Relaxed crystal structures

In3SeS3 (I-43m), relaxed in r2SCAN:
{"group": "I-43m", "cell": {"a": 10.923}, "sites": [["In", "24g", 0.1248, 0.1248, 0.3692], ["Se", "8c", 0.1239, 0.1239, 0.1239], ["S", "24g", 0.1255, 0.1255, 0.6147]]}

Ga3SeS3 (I-43m), relaxed in r2SCAN:
{"group": "I-43m", "cell": {"a": 10.211}, "sites": [["Ga", "24g", 0.1276, 0.1276, 0.3715], ["Se", "8c", 0.1261, 0.1261, 0.1261], ["S", "24g", 0.1253, 0.1253, 0.6145]]}

In3TeS3 (I-43m), relaxed in r2SCAN:
{"group": "I-43m", "cell": {"a": 11.107}, "sites": [["In", "24g", 0.1259, 0.1259, 0.376], ["Te", "8c", 0.1178, 0.1178, 0.1178], ["S", "24g", 0.1254, 0.1254, 0.6122]]}

Al3SeS3 (I-43m), relaxed in r2SCAN:
{"group": "I-43m", "cell": {"a": 10.069}, "sites": [["Al", "24g", 0.1279, 0.1279, 0.3707], ["Se", "8c", 0.1269, 0.1269, 0.1269], ["S", "24g", 0.1254, 0.1254, 0.6134]]}

Ga3TeS3 (I-43m), relaxed in r2SCAN:
{"group": "I-43m", "cell": {"a": 10.447}, "sites": [["Ga", "24g", 0.1323, 0.1323, 0.3801], ["Te", "8c", 0.1214, 0.1214, 0.1214], ["S", "24g", 0.1258, 0.1258, 0.6109]]}

In3S4 (I-43m), relaxed in r2SCAN:
{"group": "I-43m", "cell": {"a": 10.85}, "sites": [["In", "24g", 0.1248, 0.1248, 0.3665], ["S", "8c", 0.1309, 0.1309, 0.1309], ["S", "24g", 0.125, 0.125, 0.6164]]}
